Relaxed point defects in Be5Cd2Mg3Te10 (P1)

Each is one defect in a periodic cell, named by the atoms that it adds and removes. Nearby atoms may have rearranged, and its site needn't be the most stable one. Unless it was free, the lattice is the bulk crystal's, which may come from another functional.

P in place of one Te atom (Be15Cd6Mg9PTe29, charge +1), relaxed in r2SCAN+rVV10:
60
Lattice="-7.3023 -7.0441 0.0032 3.6395 -7.0352 -10.7399 3.65 -7.0397 10.741" pbc="T T T"
Cd 2.468 -6.991 -8.556
Te -1.062 -11.309 -6.672
Mg -1.314 -14.062 -6.451
Be 1.26 -10.563 -6.421
Te 1.398 -8.113 -6.196
Te 2.266 -11.652 -4.479
Te 2.338 -4.605 -4.47
Mg 4.798 -10.575 -4.383
Mg -2.454 -10.51 -4.427
Te -2.339 -7.728 -4.383
Be 2.245 -14.1 -4.195
Be 2.38 -7.052 -4.197
Te -2.587 -14.863 -4.098
Be -1.205 -6.943 -2.368
Cd 1.261 -17.553 -2.158
Te -1.38 -11.645 -2.173
Te -1.159 -4.496 -2.169
Te 1.062 -14.765 -2.128
Be -1.337 -14.068 -2.127
Te 5.947 -11.657 -2.124
Cd 1.184 -10.513 -2.142
Te 1.136 -7.713 -2.143
Cd 1.454 -3.264 -2.123
P -5.078 -7.868 -1.979
Te -2.815 -7.891 -0.674
Te 4.631 -14.889 -0.117
Te -2.597 -14.834 -0.134
Be 2.267 -14.104 -0.069
Be -5.12 -6.961 -0.067
Be 2.357 -7.047 -0.094
Mg -2.476 -3.601 0.023
Mg -2.493 -10.62 0.09
Mg 4.792 -10.546 0.118
Te 2.26 -18.65 0.194
Te 2.269 -11.65 0.188
Te 2.29 -4.626 0.218
Te 1.302 -15.149 1.9
Te -5.904 -8.129 1.909
Te 1.39 -8.127 1.913
Be 1.298 -3.547 2.147
Be 1.267 -17.598 2.156
Be 1.276 -10.592 2.152
Cd -1.291 -14.075 2.304
Te -1.08 -4.189 2.345
Te -1.077 -18.275 2.376
Te -1.082 -11.235 2.387
Cd -1.004 -6.929 2.614
Mg 2.581 -14.013 4.061
Te -4.725 -11.347 4.109
Te 2.606 -11.25 4.084
Mg 2.507 -7.078 4.316
Be -2.377 -10.646 4.363
Be 4.954 -10.554 4.356
Te -2.437 -8.17 4.615
Te -2.276 -15.162 4.77
Te -1.327 -11.707 6.313
Mg 1.184 -10.607 6.373
Te 0.972 -7.828 6.562
Be -1.007 -14.157 6.736
Be 1.687 -6.867 8.599

P in place of one Te atom (Be30Cd12Mg18PTe59, charge -1), relaxed in r2SCAN+rVV10:
120
Lattice="-10.9418 -0.0089 10.7431 -10.9523 -0.0045 -10.7378 7.2894 -14.0749 0.0012" pbc="T T T"
Te -8.656 -4.616 -10.557
Te -9.536 -1.078 -8.818
Be -9.65 -3.545 -8.6
Cd -12.151 -0.006 -8.567
Te -4.707 -11.262 -8.382
Te -8.342 -11.33 -6.659
Te -1.069 -11.306 -6.615
Te -8.347 -4.283 -6.649
Mg -8.499 -7.064 -6.463
Be -6.002 -10.583 -6.415
Be -13.304 -3.543 -6.425
Be -6.006 -3.541 -6.414
Mg -8.507 -0.004 -6.441
Te -5.945 -8.115 -6.171
Te -13.245 -1.079 -6.179
Te -5.948 -1.076 -6.168
Te -4.96 -11.631 -4.485
Te -12.283 -4.599 -4.474
Te -4.994 -4.608 -4.463
Mg -9.76 -10.563 -4.411
Mg -9.757 -3.476 -4.395
Be 2.367 -14.069 -4.192
Mg -2.347 -10.685 -4.169
Be -12.215 -7.06 -4.203
Be -4.898 -7.076 -4.192
Be -12.205 -0.009 -4.209
Te -2.554 -7.855 -4.109
Te -9.853 -7.799 -4.124
Te -17.147 -0.765 -4.126
Te -9.848 -0.726 -4.107
Be -8.58 -14.052 -2.151
Be -1.292 -13.781 -2.153
P -1.41 -11.684 -2.151
Be -15.876 -7.018 -2.151
Be -8.57 -7.013 -2.154
Be -1.279 -7.028 -2.154
Te -8.657 -11.621 -2.146
Cd 0.843 -10.639 -2.145
Cd -13.371 -10.529 -2.142
Cd -6.052 -10.545 -2.142
Te 1.117 -7.769 -2.145
Te -13.46 -7.716 -2.141
Te -6.164 -7.726 -2.143
Te -15.948 -4.585 -2.145
Te -8.651 -4.583 -2.147
Te -1.366 -4.59 -2.148
Cd -13.37 -3.471 -2.141
Cd -6.083 -3.429 -2.143
Te -13.458 -0.669 -2.143
Te -6.178 -0.63 -2.144
Te -2.559 -7.861 -0.21
Te -17.159 -7.809 -0.194
Te -9.857 -7.806 -0.197
Te -17.154 -0.772 -0.193
Te -2.56 -0.758 -0.202
Te -9.849 -0.733 -0.219
Be 2.368 -14.067 -0.099
Mg -2.349 -10.688 -0.133
Be -12.213 -7.058 -0.085
Be -4.899 -7.074 -0.098
Be 2.361 -7.078 -0.108
Be -19.513 -0.027 -0.082
Be -12.202 -0.007 -0.084
Te 2.267 -11.619 0.148
Mg -9.766 -10.563 0.115
Mg 4.792 -10.558 0.098
Mg -17.072 -3.527 0.112
Mg -9.761 -3.476 0.096
Mg -2.473 -3.513 0.104
Te -12.297 -11.646 0.205
Te -4.959 -11.632 0.198
Te -12.283 -4.601 0.19
Te -4.995 -4.609 0.175
Te -13.184 -8.117 1.921
Te -5.886 -8.116 1.912
Te 1.411 -8.12 1.918
Te -13.187 -1.082 1.915
Te -5.893 -1.076 1.904
Be -5.988 -10.584 2.134
Be 1.292 -10.596 2.126
Cd -1.214 -7.065 2.141
Be -13.291 -3.546 2.147
Be -5.993 -3.54 2.132
Cd -1.22 -14.061 2.157
Be -13.295 -10.585 2.172
Cd -15.799 -7.056 2.18
Cd -8.496 -7.047 2.179
Cd -15.797 -0.014 2.189
Te -1.069 -11.249 2.32
Te -8.34 -11.274 2.371
Te -15.64 -4.236 2.369
Te -8.346 -4.228 2.359
Te -1.045 -4.238 2.36
Te -4.699 -11.322 4.092
Te -11.99 -4.306 4.091
Te -4.689 -4.286 4.082
Be -9.662 -10.605 4.333
Be -2.357 -10.58 4.289
Mg -12.158 -7.096 4.313
Mg -4.848 -7.069 4.279
Be -9.654 -3.55 4.32
Mg -12.141 -0.028 4.279
Mg -4.848 -0.025 4.264
Te -9.588 -8.128 4.561
Te -2.289 -8.112 4.559
Te -9.583 -1.083 4.56
Te -1.342 -11.64 6.249
Te -8.672 -11.627 6.306
Mg -6.145 -10.566 6.342
Te -8.643 -4.619 6.27
Mg -13.411 -3.521 6.34
Mg -6.115 -3.523 6.331
Be -8.56 -0.024 6.535
Te -6.203 -7.797 6.618
Be -8.581 -7.088 6.557
Te -13.497 -0.758 6.615
Be -4.928 -14.052 8.586
Te -4.997 -11.621 8.594
Cd -9.733 -3.489 8.598
Te -9.804 -0.677 8.598

P in place of one Te atom (Be30Cd12Mg18PTe59, atomic moments summing to 0.6 μB), relaxed in r2SCAN+rVV10:
120
Lattice="-10.9418 -0.0089 10.7431 -10.9523 -0.0045 -10.7378 7.2894 -14.0749 0.0012" pbc="T T T"
Te -8.657 -4.619 -10.554
Te -9.545 -1.083 -8.827
Be -9.65 -3.549 -8.599
Cd -12.154 -0.014 -8.562
Te -4.71 -11.268 -8.385
Te -8.344 -4.286 -6.651
Te -8.317 -11.336 -6.638
Te -1.057 -11.32 -6.646
Mg -8.497 -7.065 -6.453
Mg -8.508 -0.021 -6.457
Be -5.969 -10.58 -6.403
Be -13.302 -3.546 -6.419
Be -6.003 -3.549 -6.417
Te -5.938 -8.119 -6.169
Te -13.241 -1.081 -6.171
Te -5.948 -1.083 -6.173
Te -4.922 -11.633 -4.455
Te -12.285 -4.602 -4.47
Te -4.992 -4.612 -4.463
Mg -9.761 -10.56 -4.403
Mg -9.756 -3.493 -4.398
Mg -2.289 -10.674 -4.207
Be -12.218 -7.061 -4.198
Be -4.9 -7.079 -4.192
Be -12.207 -0.013 -4.2
Be -4.943 -0.007 -4.199
Te -2.547 -7.86 -4.109
Te -9.856 -7.8 -4.12
Te -17.155 -0.769 -4.118
Te -9.847 -0.735 -4.113
Be -1.319 -13.832 -2.152
Be -8.573 -7.017 -2.152
Be -1.295 -7.013 -2.152
Be -8.581 -14.057 -2.149
P -1.365 -11.72 -2.148
Te -8.647 -11.628 -2.143
Cd 0.911 -10.567 -2.14
Cd -13.378 -10.522 -2.138
Cd -6.06 -10.53 -2.138
Te -13.464 -7.716 -2.139
Te -6.163 -7.722 -2.142
Te 1.113 -7.747 -2.143
Be -15.879 -7.023 -2.149
Te -15.949 -4.592 -2.144
Te -8.653 -4.589 -2.145
Te -1.365 -4.581 -2.145
Cd -13.374 -3.478 -2.139
Cd -6.087 -3.451 -2.142
Te -13.458 -0.674 -2.141
Te -6.19 -0.641 -2.142
Te -2.553 -7.864 -0.206
Te -17.163 -7.813 -0.19
Te -9.859 -7.81 -0.197
Te -17.161 -0.775 -0.195
Te -2.576 -0.751 -0.197
Te -9.849 -0.74 -0.205
Mg -2.289 -10.675 -0.089
Be -12.215 -7.062 -0.085
Be -4.903 -7.077 -0.096
Be 2.365 -7.074 -0.09
Be -19.519 -0.028 -0.086
Be -12.204 -0.009 -0.089
Be -4.943 -0.004 -0.09
Mg -9.764 -10.563 0.114
Mg 4.783 -10.552 0.095
Mg -17.07 -3.531 0.111
Mg -9.76 -3.493 0.102
Mg -2.473 -3.51 0.109
Te -12.295 -11.649 0.192
Te -4.916 -11.63 0.174
Te 2.227 -11.628 0.153
Te -12.283 -4.606 0.188
Te -4.994 -4.614 0.178
Te -13.184 -8.122 1.92
Te -5.88 -8.117 1.914
Te 1.409 -8.121 1.926
Te -13.183 -1.085 1.91
Te -5.892 -1.083 1.913
Be -13.297 -10.584 2.148
Be -5.952 -10.579 2.128
Be -13.287 -3.55 2.143
Be -5.99 -3.548 2.138
Be 1.305 -10.587 2.156
Cd -15.795 -7.058 2.181
Cd -1.217 -7.061 2.156
Cd -8.493 -7.047 2.17
Cd -15.796 -0.025 2.18
Cd -8.508 -0.005 2.176
Te -8.311 -11.285 2.356
Te -1.056 -11.267 2.356
Te -15.636 -4.239 2.368
Te -8.342 -4.232 2.364
Te -1.045 -4.238 2.363
Te -4.704 -11.324 4.103
Te -11.989 -4.304 4.09
Te -4.688 -4.286 4.087
Be -9.65 -10.597 4.31
Be -2.359 -10.578 4.317
Mg -12.157 -7.091 4.305
Mg -4.847 -7.066 4.282
Be -9.653 -3.553 4.323
Mg -12.147 -0.032 4.275
Mg -4.848 -0.034 4.279
Te -9.586 -8.131 4.554
Te -2.292 -8.116 4.567
Te -9.592 -1.088 4.57
Te -8.713 -11.637 6.307
Te -1.342 -11.643 6.265
Te -8.645 -4.622 6.271
Mg -13.41 -3.52 6.336
Mg -6.115 -3.526 6.336
Mg -6.155 -10.56 6.353
Be -8.578 -7.084 6.543
Be -8.566 -0.025 6.541
Te -6.207 -7.801 6.618
Te -13.511 -0.753 6.615
Be -4.944 -14.05 8.589
Te -5.009 -11.623 8.597
Cd -9.729 -3.488 8.6
Te -9.819 -0.679 8.599
